Relaxed structures from a DFT study of the aqueous equilibrium [Co(H2O)6]²⁺ + I⁻ ⇌ [CoI(H2O)5]⁺ + H2O

They can include metastable forms and fragments. Learned potentials proposed many of the starting structures.

A dissolved species (1 Co, 10 H, 1 I and 5 O atoms, charge +1, quartet), relaxed in B3LYP-D4 in a continuum of water:
17
pbc="F F F"
Co -0.099 0.205 -0.259
I -0.595 2.415 -1.852
O -1.917 0.412 0.825
O 1.75 -0.19 -1.261
O 0.207 -1.513 1.01
O -0.952 -1.227 -1.581
O 0.942 1.339 1.221
H -2.165 1.318 1.073
H -1.955 -0.106 1.645
H 2.328 -0.82 -0.797
H 2.306 0.583 -1.45
H 0.812 -1.365 1.756
H 0.551 -2.299 0.554
H -1.007 -0.947 -2.509
H -1.851 -1.508 -1.343
H 0.434 1.479 2.038
H 1.211 2.226 0.931

A dissolved species (1 Co, 8 H, 1 I and 4 O atoms, charge +1, quartet), relaxed in B3LYP-D4 in a continuum of water:
14
pbc="F F F"
Co -0.198 -0.284 -0.217
I -1.308 -2.658 -0.613
O 1.393 0.465 -1.284
O -1.507 0.866 -1.381
O -0.605 0.729 1.529
O 1.419 -1.191 0.94
H -1.34 1.824 -1.369
H 1.171 -2.007 1.405
H -1.488 1.123 1.625
H 1.264 0.675 -2.224
H 1.804 -0.616 1.621
H -2.454 0.766 -1.191
H -0.399 0.299 2.376
H 2.248 0.01 -1.216

A dissolved species (1 Co, 10 H, 1 I and 5 O atoms, charge +1, quartet), relaxed in B3LYP-D4 in a continuum of water:
17
pbc="F F F"
Co 0.192 -0.021 0.296
I 1.775 -0.949 2.377
O -1.58 -0.261 1.469
O -0.999 0.698 -1.355
O 0.155 2.019 0.897
O 1.839 0.328 -1.002
O -0.056 -1.987 -0.506
H 2.491 -0.388 -1.072
H 0.398 2.181 1.824
H -1.716 1.304 -1.105
H 0.31 -2.684 0.064
H -2.404 -0.185 0.959
H -1.422 0.007 -1.89
H 0.361 -2.118 -1.374
H -1.655 -1.096 1.959
H 0.726 2.606 0.375
H 1.587 0.545 -1.915

A dissolved species with 12 outer waters (1 Co, 34 H, 1 I and 17 O atoms, charge +1, quartet), relaxed in B3LYP-D4 in a continuum of water:
53
pbc="F F F"
Co -0.292 0.088 0.999
I 1.13 -1.568 2.881
O -2.137 -0.436 1.87
O -1.295 1.348 -0.455
O -0.229 1.792 2.259
O 1.547 0.622 0.096
O -0.628 -1.596 -0.348
H 2.211 -0.081 -0.132
H 0.67 2.2 2.264
H -1.712 2.135 -0.022
H -0.778 -2.417 0.148
H -2.968 -0.199 1.39
H -1.991 0.863 -0.949
H 0.097 -1.801 -1.004
H -2.205 -1.405 2.048
H -0.862 2.483 1.962
H 1.405 1.144 -0.74
O 2.386 2.533 1.906
H 2.971 2.169 2.588
H 2.291 1.816 1.236
O -2.857 -0.579 -1.636
H -2.95 -0.77 -2.581
H -2.11 -1.128 -1.303
O -4.773 2.686 1.317
H -5.107 2.627 2.225
H -4.718 1.752 1.002
O -2.178 3.376 1.095
H -2.098 4.301 0.819
H -3.147 3.206 1.238
O -4.439 0.089 0.465
H -5.149 -0.547 0.64
H -4.043 -0.176 -0.399
O 5.428 0.087 -1.976
H 5.993 0.593 -1.371
H 6.041 -0.501 -2.446
O 3.361 -1.205 -0.716
H 4.144 -0.78 -1.142
H 3.699 -1.844 -0.044
O 0.835 2.012 -2.101
H -0.048 1.908 -1.683
H 0.852 1.338 -2.823
O -2.06 -3.126 2.437
H -2.14 -3.707 1.664
H -1.103 -3.104 2.633
O 1.282 -2.029 -2.156
H 2.129 -1.806 -1.679
H 1.381 -2.938 -2.477
O 3.983 -3.006 1.26
H 3.245 -2.71 1.832
H 4.783 -2.805 1.77
O 0.967 0.004 -3.991
H 0.139 -0.13 -4.474
H 1.049 -0.78 -3.396
